Relaxed point defects in CdZn4Se4S (Imm2)

Each is one defect in a periodic cell, named by the atoms that it adds and removes. Nearby atoms may have rearranged, and its site needn't be the most stable one. Unless it was free, the lattice is the bulk crystal's, which may come from another functional.

Sb in place of one S atom (Cd5S4SbSe20Zn20, charge +1, atomic moments summing to 1.2 μB), relaxed in r2SCAN:
50
Lattice="-8.0588 0 5.7223 2.0147 10.0553 2.8611 -4.0294 0 -11.4445" pbc="T T T"
Se -3.978 2.154 -9.819
Zn -6.034 1.977 -8.502
Se -6.049 3.952 -7.04
Se -2.019 7.945 -7.035
Cd -4.017 0.012 -5.763
Cd -8.001 0.001 -5.728
Zn -4.039 4.092 -5.666
Cd -11.876 0.077 -5.644
Zn -8.048 4.07 -5.624
Zn -4.03 8.07 -5.647
S -4.01 10.049 -4.441
Se -8.04 2.112 -4.169
Se -4.013 2.118 -4.169
Se -8.061 6.044 -4.176
Se -4.057 6.054 -4.224
Zn -1.954 2.296 -2.891
Zn -2.043 5.987 -2.857
Zn -6.044 2 -2.773
Zn -10.052 5.983 -2.759
Zn -6.048 5.979 -2.778
Zn -10.015 2.029 -2.735
S -10.079 0.005 -1.58
Se -2.118 7.915 -1.388
Se -10.051 4.011 -1.295
Se -6.019 3.993 -1.337
Se -1.995 4.087 -1.293
Se -6.069 7.934 -1.321
Zn -0.14 7.794 -0.032
Zn 0.045 4.039 0.087
Zn -8.018 4.126 0.064
Zn -4.039 4.102 0.091
Zn -4.079 8.032 0.08
Zn -8.068 8.067 0.079
S -4.109 10.041 1.268
Sb 0.022 10.034 1.279
Se -7.995 2.136 1.517
Se -4.001 2.123 1.525
Se -8.049 6.075 1.536
Se 0.001 5.987 1.57
Se -4.029 6.066 1.561
Cd -6.104 10.035 2.85
Zn -6.001 2.002 2.947
Zn -2.022 5.927 2.964
Zn -6.045 5.967 2.954
Cd -2.266 9.996 2.958
S -5.953 0.004 4.133
Se -6.021 3.988 4.392
Se -6.076 7.935 4.443
Se -2.041 7.877 4.446
Zn -4.061 8.039 5.852

Sb in place of one S atom (Cd5S4SbSe20Zn20, charge +3), relaxed in r2SCAN:
50
Lattice="-8.0588 0 5.7223 2.0147 10.0553 2.8611 -4.0294 0 -11.4445" pbc="T T T"
Se -4.054 2.097 -9.858
Zn -6.077 1.973 -8.488
Se -6.021 3.938 -6.989
Se -2.027 7.869 -6.991
Cd -4.088 0.039 -5.86
Zn -3.994 4.334 -5.775
Cd -8.089 0 -5.734
Zn -8.024 4.063 -5.571
Zn -4.054 8.084 -5.646
S -4.089 10.045 -4.425
Se -8.015 6.052 -4.168
Se -8.079 2.094 -4.149
Se -4.009 6.101 -4.13
Se -4.026 1.942 -3.902
Zn -1.806 2.724 -3.084
Zn -1.95 5.903 -2.899
Zn -10.081 2.021 -2.755
Zn -9.977 5.935 -2.752
Zn -6.048 5.99 -2.733
Zn -6.232 1.94 -2.597
Cd -9.662 10.008 -2.595
Sb -2.699 0.012 -2.547
S -10.14 0.008 -1.582
Se -10.02 3.974 -1.269
Se -6.01 4.012 -1.334
Se -6.048 7.949 -1.3
Se -1.979 4.151 -1.217
Se -1.998 8.151 -1.036
Zn 0.19 7.29 -0.222
Cd -8.302 0 0.115
Zn -4.085 4.045 0.136
Zn 0.113 4.012 0.122
Zn -7.97 4.188 0.067
Zn -8.055 8.064 0.09
Zn -4.206 8.082 0.266
S -4.282 10.038 1.447
Se -4 2.059 1.515
Se -7.912 2.203 1.494
Se -3.984 6.017 1.545
Se -7.986 6.113 1.579
Se 0.026 5.936 1.667
Cd -2.096 10.032 2.757
Zn -5.947 5.876 2.941
Zn -5.954 2.007 2.973
Zn -2.058 5.945 3.029
Se -5.981 3.956 4.428
Se -5.916 7.86 4.369
Se -1.993 7.953 4.386
Zn -3.947 8.016 5.841
S -4.053 10.041 6.975

Sb in place of one S atom (Cd5S4SbSe20Zn20, charge +2, atomic moments summing to 1.8 μB), relaxed in r2SCAN:
50
Lattice="-8.0588 0 5.7223 2.0147 10.0553 2.8611 -4.0294 0 -11.4445" pbc="T T T"
Se -4.03 2.135 -9.868
Zn -6.044 1.987 -8.475
Se -6.048 3.974 -7.041
Se -2.021 7.865 -6.99
Cd -4.021 0.013 -5.781
Cd -8.041 0.004 -5.746
Zn -4.044 4.132 -5.663
Zn -8.043 4.07 -5.619
Zn -4.04 8.062 -5.612
S -4.031 10.051 -4.434
Se -8.051 2.107 -4.176
Se -4.065 2.132 -4.207
Se -8.048 6.044 -4.171
Se -4.041 6.065 -4.179
Zn -2.024 2.339 -2.965
Zn -10.042 2.01 -2.775
Zn -6.06 2.009 -2.768
Zn -10.043 5.938 -2.774
Zn -6.044 5.981 -2.757
Zn -2.023 6.002 -2.815
Cd -9.791 10.02 -2.668
S -6.056 0.001 -1.576
Sb -2.013 0.006 -1.635
Se -10.082 3.978 -1.315
Se -6.048 3.992 -1.325
Se -2.013 4.065 -1.292
Se -6.048 7.947 -1.318
Se -2.042 7.956 -1.321
Cd -8.107 0.011 -0.058
Zn 0.019 7.706 -0.102
Zn 0.032 4.049 0.069
Zn -8.061 4.125 0.051
Zn -4.062 4.115 0.078
Zn -8.036 8.042 0.094
Zn -4.062 8.054 0.089
Cd -4.283 0.005 0.188
S -8.072 10.053 1.262
Se -8.024 2.131 1.522
Se -8.053 6.057 1.547
Se -4.022 6.075 1.54
Se -4.024 2.174 1.573
Se 0.007 5.993 1.574
Zn -6.029 5.94 2.922
Zn -6.042 2.033 2.97
Zn -2.037 5.934 2.952
Se -6.026 4.006 4.408
Se -5.994 7.939 4.377
Se -2.01 7.886 4.432
Zn -4.022 8.015 5.843
S -4.017 10.054 6.981

Sb in place of one S atom (Cd10S9SbSe40Zn40, charge -1), relaxed in r2SCAN:
100
Lattice="2.0147 -10.0553 8.5834 8.0588 0 -11.4445 6.0441 10.0553 8.5834" pbc="T T T"
S 6.065 0.004 -7.289
Se 10.085 4.001 -7.045
Zn 8.019 -4.113 -5.673
Cd 8.072 0.009 -5.704
Se 8.069 -6.062 -4.171
Se 8.019 -2.167 -4.222
Se 8.02 2.184 -4.227
Se 12.104 6.075 -4.155
Zn 10.082 -6.021 -2.756
Zn 10.076 -2.143 -2.849
Zn 6.045 -1.972 -2.784
Zn 6.048 1.995 -2.787
Zn 10.069 2.137 -2.848
Zn 10.071 6.029 -2.76
S 1.989 -0.01 -1.581
S 5.963 0.011 -1.58
Sb 10.071 -0.002 -1.574
Se 10.084 -7.988 -1.301
Se 10.076 -4.07 -1.315
Se 6.035 -3.967 -1.331
Se 6.04 3.985 -1.323
Se 10.061 4.074 -1.325
Se 14.111 7.925 -1.293
Cd 3.988 0.006 -0.017
Cd 7.969 0.018 0.042
Cd 12.176 -0.01 0.034
Zn 8.06 -8.058 0.083
Zn 4.03 -4.07 0.089
Zn 12.086 -4.071 0.092
Zn 8.049 -4.047 0.074
Zn 8.052 4.081 0.088
Zn 12.073 4.053 0.079
Zn 12.088 8.064 0.089
Se 4.025 -6.062 1.523
Se 8.048 -6.045 1.5
Se 12.054 6.049 1.509
Se 8.055 6.085 1.52
Se 4.023 -2.11 1.561
Se 8.027 -2.13 1.591
Se 12.124 -2.145 1.595
Se 4.025 2.115 1.569
Se 12.115 2.136 1.59
Se 8.017 2.159 1.595
Cd 10.094 10.049 2.832
Zn 6.052 -5.975 2.923
Zn 10.058 -5.926 2.912
Zn 10.073 -1.99 2.922
Zn 10.062 2.011 2.918
Zn 6.05 5.995 2.933
Zn 2.018 -2.003 2.969
Zn 6.037 -2.003 2.974
Zn 14.117 -2.008 2.97
Zn 2.018 1.99 2.976
Zn 6.032 2.013 2.98
Zn 14.112 2.01 2.962
Zn 10.057 5.967 2.95
S 10.061 0.014 4.122
S 14.098 0.004 4.15
S 2.021 -0.009 4.176
S 6.03 0.003 4.166
Se 6.041 -7.939 4.393
Se 2.012 -4.019 4.395
Se 6.057 -4.02 4.386
Se 10.079 -3.971 4.396
Se 6.062 4.032 4.392
Se 10.077 3.995 4.401
Se 10.064 7.936 4.403
Cd 4.025 -0.006 5.747
Cd 8.061 0.003 5.679
Cd 12.065 0.04 5.664
Zn 4.034 -8.064 5.796
Zn 4.049 -4.139 5.784
Zn 8.067 -4.096 5.805
Zn 4.058 4.131 5.795
Zn 8.068 4.086 5.818
Zn 12.092 4.101 5.814
Zn 8.054 8.051 5.798
Se 4.069 -2.186 7.22
Se 4.063 2.173 7.221
Se 4.038 -6.096 7.268
Se 8.061 -2.116 7.25
Se 12.092 -2.054 7.264
Se 8.068 2.112 7.259
Se 12.091 2.13 7.266
Se 8.059 6.068 7.266
Zn 10.065 -1.985 8.644
Zn 6.034 1.974 8.649
Cd 6.029 10.019 8.559
Zn 6.05 -5.976 8.687
Zn 6.043 -1.997 8.659
Zn 10.076 1.999 8.66
Zn 6.052 5.959 8.694
S 6.123 -0.008 9.856
S 10.107 0.006 9.857
Se 6.046 -3.986 10.119
Se 6.039 3.962 10.114
Cd 8.103 0.003 11.409
Zn 8.051 4.068 11.519
Se 8.057 -2.106 12.991
Se 8.063 2.109 12.99

Sb in place of one S atom (Cd10S9SbSe40Zn40, atomic moments summing to 0.6 μB), loosely relaxed in r2SCAN:
100
Lattice="2.0147 -10.0553 8.5834 8.0588 0 -11.4445 6.0441 10.0553 8.5834" pbc="T T T"
S 6.027 -0.009 -7.284
Se 10.064 3.997 -7.05
Zn 8 -4.141 -5.692
Cd 8.045 0.006 -5.728
Se 7.961 -2.178 -4.255
Se 8.051 -6.071 -4.169
Se 8.015 2.165 -4.218
Se 12.092 6.079 -4.164
Zn 9.957 -2.198 -2.873
Zn 10.093 2.176 -2.907
Zn 10.063 -6.045 -2.759
Zn 6.01 -2.011 -2.783
Zn 6.045 1.99 -2.766
Zn 10.067 6.031 -2.761
S 2.007 -0.017 -1.569
S 6.065 -0.015 -1.558
Sb 10.061 0.003 -1.619
Se 10.067 -7.994 -1.294
Se 10.045 -4.087 -1.311
Se 6.016 -3.992 -1.324
Se 6.027 3.979 -1.315
Se 10.057 4.063 -1.334
Se 14.095 7.922 -1.287
Cd 4.015 -0.008 -0.031
Zn 8.039 -8.078 0.081
Zn 4.015 -4.078 0.103
Zn 8.023 -4.123 0.08
Zn 12.068 -4.083 0.086
Zn 8.048 4.09 0.075
Zn 12.067 4.084 0.061
Zn 12.066 8.059 0.082
Cd 7.945 -0.06 0.183
Cd 12.113 0.038 0.182
Se 4.028 -6.07 1.538
Se 8.032 -6.085 1.531
Se 8.042 6.075 1.522
Se 12.033 6.055 1.509
Se 8.019 -2.21 1.629
Se 12.09 -2.158 1.605
Se 4.015 -2.112 1.562
Se 4.018 2.1 1.558
Se 8.031 2.151 1.58
Se 12.092 2.195 1.625
Zn 10.049 -5.932 2.926
Zn 6.031 5.989 2.931
Zn 6.037 -5.995 2.96
Zn 2.007 -2.003 2.969
Zn 5.999 -2.019 3
Zn 10.062 -2.005 2.964
Zn 14.114 -2.004 2.968
Zn 2.009 1.985 2.969
Zn 6.018 1.997 2.967
Zn 10.045 2.004 2.952
Zn 14.118 2.008 2.977
Zn 10.042 5.962 2.953
S 10.043 0.004 4.139
S 2.007 -0.008 4.174
S 6.024 -0.004 4.166
S 14.098 0.001 4.157
Se 6.04 -7.963 4.426
Se 1.998 -4.013 4.398
Se 6.028 -4.026 4.419
Se 10.057 -3.986 4.422
Se 6.049 4.017 4.379
Se 10.047 3.994 4.411
Se 10.041 7.933 4.409
Cd 4.01 -0.011 5.734
Cd 8.041 0.001 5.701
Cd 12.065 0.035 5.673
Zn 4.024 -8.07 5.811
Zn 4.014 -4.118 5.817
Zn 8.042 -4.085 5.832
Zn 4.041 4.148 5.771
Zn 8.038 4.081 5.824
Zn 12.07 4.08 5.804
Zn 8.036 8.042 5.805
Se 4.07 2.18 7.2
Se 4.023 -6.092 7.273
Se 4.012 -2.155 7.263
Se 8.023 -2.105 7.282
Se 12.065 -2.062 7.268
Se 8.045 2.109 7.278
Se 12.07 2.123 7.272
Se 8.045 6.061 7.271
Cd 6.037 10.014 8.564
Zn 6.036 -5.981 8.69
Zn 6.008 -1.988 8.687
Zn 10.047 -1.986 8.659
Zn 6.023 1.997 8.67
Zn 10.062 1.993 8.671
Zn 6.042 5.965 8.693
S 5.978 0.009 9.9
S 10.05 0.003 9.878
Se 6.023 -3.988 10.122
Se 6.041 3.976 10.127
Cd 8.03 0.01 11.409
Cd 12.073 -0.009 11.419
Zn 8.065 4.074 11.533
Se 8.044 -2.107 12.985
Se 8.055 2.109 12.999
